Relaxed crystal structures

SnF3 (C2/c), relaxed in r2SCAN:
{"group": "C2/c", "cell": {"a": 10.033, "b": 5.087, "c": 10.153, "beta": 103.66}, "sites": [["Sn", "4c", 0.25, 0.25, 0], ["Sn", "4e", 0, 0.2385, 0.25], ["F", "8f", 0.0888, 0.4228, 0.8744], ["F", "8f", 0.14, 0.0665, 0.4914], ["F", "8f", 0.1829, 0.3702, 0.159]]}

SrSn3F12 (C2), relaxed in r2SCAN:
{"group": "C2", "cell": {"a": 10.114, "b": 5.217, "c": 10.1, "beta": 104.85}, "sites": [["Sn", "2a", 0, 0.2385, 0], ["Sr", "2b", 0, 0.7943, 0.5], ["Sn", "4c", 0.2481, 0.2497, 0.7502], ["F", "4c", 0.0842, 0.4104, 0.6321], ["F", "4c", 0.9099, 0.5694, 0.8721], ["F", "4c", 0.1396, 0.0579, 0.2371], ["F", "4c", 0.8612, 0.9342, 0.2716], ["F", "4c", 0.188, 0.3489, 0.9155], ["F", "4c", 0.8069, 0.6522, 0.5853]]}

SrSn3F12 (P21), relaxed in r2SCAN:
{"group": "P2_1", "cell": {"a": 10.152, "b": 5.349, "c": 9.936, "beta": 105.17}, "sites": [["Sr", "2a", 0.0036, 0, 0.2135], ["Sn", "2a", 0.2422, 0.0555, 0.9908], ["Sn", "2a", 0.2528, 0.5262, 0.5034], ["Sn", "2a", 0.4983, 0.5417, 0.2381], ["F", "2a", 0.0788, 0.231, 0.0228], ["F", "2a", 0.1026, 0.5305, 0.5925], ["F", "2a", 0.1197, 0.9009, 0.8254], ["F", "2a", 0.1487, 0.3394, 0.3408], ["F", "2a", 0.1887, 0.8327, 0.402], ["F", "2a", 0.2025, 0.7953, 0.1133], ["F", "2a", 0.2501, 0.3527, 0.8773], ["F", "2a", 0.3185, 0.2143, 0.6044], ["F", "2a", 0.3653, 0.2049, 0.1616], ["F", "2a", 0.3755, 0.7248, 0.6612], ["F", "2a", 0.3999, 0.8936, 0.947], ["F", "2a", 0.4166, 0.5079, 0.4265]]}

HfSn3F12 (P-1), relaxed in r2SCAN:
{"group": "P-1", "cell": {"a": 5.584, "b": 5.181, "c": 10.326, "alpha": 87.66, "beta": 101.68, "gamma": 64.65}, "sites": [["Sn", "1d", 0.5, 0, 0], ["Hf", "1h", 0.5, 0.5, 0.5], ["Sn", "2i", 0.0043, 0.2431, 0.2383], ["F", "2i", 0.1661, 0.322, 0.8784], ["F", "2i", 0.7895, 0.5419, 0.6381], ["F", "2i", 0.2749, 0.9246, 0.4573], ["F", "2i", 0.7085, 0.2139, -0.0118], ["F", "2i", 0.389, 0.1778, 0.1589], ["F", "2i", 0.6925, 0.5117, 0.357]]}

TiSn3F12 (P-1), relaxed in r2SCAN:
{"group": "P-1", "cell": {"a": 5.449, "b": 5.057, "c": 10.056, "alpha": 88.46, "beta": 101.62, "gamma": 64.96}, "sites": [["Sn", "1d", 0.5, 0, 0], ["Ti", "1h", 0.5, 0.5, 0.5], ["Sn", "2i", -0.0132, 0.2463, 0.2564], ["F", "2i", 0.1764, 0.3283, 0.8708], ["F", "2i", 0.8115, 0.5184, 0.6196], ["F", "2i", 0.2896, 0.8962, 0.4969], ["F", "2i", 0.725, 0.2148, 1.0106], ["F", "2i", 0.3585, 0.1816, 0.1586], ["F", "2i", 0.6235, 0.5714, 0.3469]]}

CaSn3F12 (C2/m), relaxed in r2SCAN:
{"group": "C2/m", "cell": {"a": 10.125, "b": 6.03, "c": 10.247, "beta": 109.47}, "sites": [["Ca", "2a", 0, 0, 0], ["Sn", "2d", 0, 0.5, 0.5], ["Sn", "4i", 0.2521, 0, 0.7604], ["F", "4i", 0.1806, 0, 0.9174], ["F", "4i", 0.3181, 0, 0.5991], ["F", "8j", 0.1107, 0.2682, 0.1497], ["F", "8j", 0.1135, 0.2311, 0.6688]]}

CaSn3F12 (P-1), relaxed in r2SCAN:
{"group": "P-1", "cell": {"a": 10.189, "b": 5.879, "c": 9.475, "alpha": 87.06, "beta": 111.66, "gamma": 92.61}, "sites": [["Ca", "2i", 0.2375, 0.2454, 0.4769], ["Sn", "2i", 0.0293, 0.2579, 0.7517], ["Sn", "2i", 0.5182, 0.2542, 0.2527], ["Sn", "2i", 0.7658, 0.2472, -0.0013], ["F", "2i", 0.0512, 0.2537, 0.5539], ["F", "2i", 1.0354, 0.2669, 0.9582], ["F", "2i", 0.1985, 0.063, 0.8301], ["F", "2i", 0.146, 0.5469, 0.7877], ["F", "2i", 0.8576, 0.442, 0.6675], ["F", "2i", 0.906, 0.9802, 0.7074], ["F", "2i", 0.424, 0.2557, 0.4012], ["F", "2i", 0.5962, 0.2511, 0.088], ["F", "2i", 0.42, 0.9625, 0.1788], ["F", "2i", 0.3578, 0.4243, 0.1085], ["F", "2i", 0.6224, 0.5392, 0.3302], ["F", "2i", 0.6771, 0.0836, 0.3964]]}

Sn3NbOF11 (P1), relaxed in r2SCAN:
{"group": "P1", "cell": {"a": 5.612, "b": 5.254, "c": 10.152, "alpha": 89.54, "beta": 103.23, "gamma": 63.1}, "sites": [["Sn", "1a", 0.5, 0, 0], ["Nb", "1a", 0.4942, 0.5011, 0.4857], ["Sn", "1a", 0.0566, 0.1682, 0.2193], ["Sn", "1a", 0.954, 0.7804, 0.7723], ["F", "1a", 0.1512, 0.27, 0.8669], ["F", "1a", 0.8451, 0.7308, 0.1327], ["F", "1a", 0.7767, 0.5691, 0.6148], ["F", "1a", 0.2321, 0.3704, 0.3908], ["O", "1a", 0.383, 0.7952, 0.3604], ["F", "1a", 0.6196, 0.1449, 0.6323], ["F", "1a", 0.6848, 0.208, 0.9501], ["F", "1a", 0.2975, 0.8123, 0.0539], ["F", "1a", 0.3789, 0.2312, 0.1518], ["F", "1a", 0.6154, 0.7671, 0.8491], ["F", "1a", 0.7842, 0.2222, 0.4176], ["F", "1a", 0.2389, 0.6938, 0.5933]]}

SrSn3F12 (P-1), relaxed in r2SCAN:
{"group": "P-1", "cell": {"a": 10.505, "b": 5.996, "c": 9.513, "alpha": 87.72, "beta": 110.64, "gamma": 92.04}, "sites": [["Sr", "2i", 0.2343, 0.2454, 0.4765], ["Sn", "2i", 0.031, 0.2547, 0.7753], ["Sn", "2i", 0.52, 0.257, 0.2471], ["Sn", "2i", 0.7563, 0.253, -0.0171], ["F", "2i", 0.0524, 0.2548, 0.5777], ["F", "2i", 1.0295, 0.2605, 0.9782], ["F", "2i", 0.1878, 0.0485, 0.8472], ["F", "2i", 0.1507, 0.5305, 0.8154], ["F", "2i", 0.8712, 0.448, 0.6927], ["F", "2i", 0.9048, 0.9948, 0.7195], ["F", "2i", 0.4288, 0.2688, 0.3957], ["F", "2i", 0.6029, 0.2422, 0.088], ["F", "2i", 0.4276, 0.9687, 0.18], ["F", "2i", 0.3654, 0.4172, 0.1011], ["F", "2i", 0.6171, 0.5403, 0.3157], ["F", "2i", 0.6743, 0.0993, 0.3926]]}

CaSn2F9 (P1), relaxed in r2SCAN:
{"group": "P1", "cell": {"a": 9.674, "b": 9.819, "c": 5.92, "alpha": 105.48, "beta": 57.03, "gamma": 120.74}, "sites": [["Sn", "1a", 0, 0, 0], ["Sn", "1a", 0.341, 0.6409, -0.0204], ["Sn", "1a", 0.6812, 0.3293, -0.0123], ["Sn", "1a", 0.4893, -0.0164, 0.4981], ["Ca", "1a", 0.8552, 0.6637, 0.481], ["Ca", "1a", 0.1748, 0.3223, 0.4917], ["F", "1a", 0.028, 0.1766, 0.2523], ["F", "1a", 0.3977, 0.8444, 0.171], ["F", "1a", 0.7258, 0.5119, 0.2233], ["F", "1a", 0.728, 0.9146, 0.2276], ["F", "1a", 0.0759, 0.5815, 0.2302], ["F", "1a", 0.4125, 0.2594, 0.218], ["F", "1a", 0.0003, 0.8751, 0.2122], ["F", "1a", 0.3382, 0.5372, 0.2254], ["F", "1a", 0.6671, 0.2017, 0.2167], ["F", "1a", 0.9756, 0.8204, 0.7499], ["F", "1a", 0.638, 0.145, 0.7522], ["F", "1a", 0.2867, 0.4424, 0.7789], ["F", "1a", 0.2703, 0.0952, 0.7765], ["F", "1a", 0.9492, 0.3984, 0.7615], ["F", "1a", 0.6085, 0.711, 0.7409], ["F", "1a", 0.9949, 0.1142, 0.7788], ["F", "1a", 0.6959, 0.4559, 0.7607], ["F", "1a", 0.3352, 0.736, 0.7334]]}

CdSn2F9 (P-1), relaxed in HSEsol:
{"group": "P-1", "cell": {"a": 9.871, "b": 9.814, "c": 10.228, "alpha": 71.12, "beta": 80.18, "gamma": 60.37}, "sites": [["Cd", "2i", 0.3236, 0.0962, 0.75], ["Cd", "2i", 0.3361, 0.5804, 0.2483], ["Sn", "1a", 0, 0, 0], ["Sn", "1g", 0, 0.5, 0.5], ["Sn", "2i", 0.0104, 0.2611, 0.239], ["Sn", "2i", 0.3311, 0.8388, 0.4983], ["Sn", "2i", 0.3598, 0.3044, 0.0107], ["F", "2i", 0.0411, 0.8897, 0.8581], ["F", "2i", 0.0797, 0.3305, 0.4057], ["F", "2i", 0.1249, 0.1054, 0.894], ["F", "2i", 0.1354, 0.5866, 0.3848], ["F", "2i", 0.1536, 0.0167, 0.3799], ["F", "2i", 0.1628, 0.4536, 0.9184], ["F", "2i", 0.167, 0.3517, 0.636], ["F", "2i", 0.1878, 0.7605, 0.6087], ["F", "2i", 0.184, 0.8151, 0.102], ["F", "2i", 0.2615, 0.1808, 0.1412], ["F", "2i", 0.2841, 0.98, 0.616], ["F", "2i", 0.3016, 0.4442, 0.1337], ["F", "2i", 0.3724, 0.7042, 0.3759], ["F", "2i", 0.4135, 0.1698, 0.8847], ["F", "2i", 0.4456, 0.8473, 0.889], ["F", "2i", 0.4621, 0.425, 0.8836], ["F", "2i", 0.474, 0.9167, 0.3876], ["F", "2i", 0.5045, 0.6595, 0.6155]]}

MgSn2F9 (P-1), relaxed in r2SCAN:
{"group": "P-1", "cell": {"a": 9.468, "b": 9.117, "c": 9.891, "alpha": 71.05, "beta": 78.94, "gamma": 60.18}, "sites": [["Mg", "2i", 0.3174, 0.103, 0.7495], ["Mg", "2i", 0.3328, 0.5828, 0.2526], ["Sn", "1a", 0, 0, 0], ["Sn", "1g", 0, 0.5, 0.5], ["Sn", "2i", 0.0145, 0.275, 0.2325], ["Sn", "2i", 0.3399, 0.8331, 0.4998], ["Sn", "2i", 0.3759, 0.2938, 0.0156], ["F", "2i", 0.0726, 0.8623, 0.8608], ["F", "2i", 0.1171, 0.3052, 0.4133], ["F", "2i", 0.125, 0.1239, 0.8876], ["F", "2i", 0.137, 0.6051, 0.3803], ["F", "2i", 0.1429, 0.0067, 0.3869], ["F", "2i", 0.1592, 0.4511, 0.941], ["F", "2i", 0.1693, 0.3558, 0.6482], ["F", "2i", 0.2075, 0.7229, 0.6204], ["F", "2i", 0.1892, 0.8161, 0.1193], ["F", "2i", 0.2857, 0.142, 0.1467], ["F", "2i", 0.2768, 0.9889, 0.6257], ["F", "2i", 0.3051, 0.4453, 0.148], ["F", "2i", 0.3899, 0.6896, 0.3668], ["F", "2i", 0.4137, 0.1682, 0.871], ["F", "2i", 0.4209, 0.8629, 0.8823], ["F", "2i", 0.4775, 0.4297, 0.8798], ["F", "2i", 0.4873, 0.924, 0.3825], ["F", "2i", 0.5285, 0.6491, 0.6161]]}

CaSn3F12 (P1), relaxed in r2SCAN:
{"group": "P1", "cell": {"a": 5.577, "b": 5.984, "c": 8.096, "alpha": 96.05, "beta": 92.04, "gamma": 90.04}, "sites": [["Sn", "1a", 0.2344, 0.2468, 0.2753], ["Sn", "1a", 0.775, 0.7603, 0.7619], ["Sn", "1a", 0.2669, 0.2622, 0.7811], ["Ca", "1a", 0.7424, 0.7455, 0.2591], ["F", "1a", 0.0735, 0.9135, 0.7101], ["F", "1a", 0.9768, 0.0497, 0.3378], ["F", "1a", 0.0415, 0.5181, 0.3323], ["F", "1a", 0.9261, 0.4645, 0.7029], ["F", "1a", 0.0906, 0.2274, 0.0493], ["F", "1a", 0.8803, 0.7446, 0.9971], ["F", "1a", 0.368, 0.2651, 0.5064], ["F", "1a", 0.6544, 0.7638, 0.5302], ["F", "1a", 0.4358, 0.9811, 0.2149], ["F", "1a", 0.6313, 0.0578, 0.8207], ["F", "1a", 0.4749, 0.6137, 0.816], ["F", "1a", 0.4947, 0.4415, 0.2099]]}

CaSn3F12 (P21), relaxed in r2SCAN:
{"group": "P2_1", "cell": {"a": 9.464, "b": 5.91, "c": 10.354, "beta": 110.99}, "sites": [["Ca", "2a", -0.0239, 0, 0.237], ["Sn", "2a", 0.2558, 0.0003, 1.0273], ["Sn", "2a", 0.2461, 0.5044, 0.4808], ["Sn", "2a", 0.508, 0.5065, 0.238], ["F", "2a", 0.0621, 0.0177, 0.0579], ["F", "2a", 0.1045, 0.4917, 0.5817], ["F", "2a", 0.169, 0.7989, 0.8653], ["F", "2a", 0.159, 0.227, 0.3786], ["F", "2a", 0.1044, 0.6822, 0.3289], ["F", "2a", 0.2997, 0.729, 0.1508], ["F", "2a", 0.2024, 0.2604, 0.8988], ["F", "2a", 0.3916, 0.3301, 0.6333], ["F", "2a", 0.336, 0.2145, 0.1856], ["F", "2a", 0.3284, 0.7897, 0.5761], ["F", "2a", 0.4594, 0.9726, 1.026], ["F", "2a", 0.4044, 0.5134, 0.3954]]}
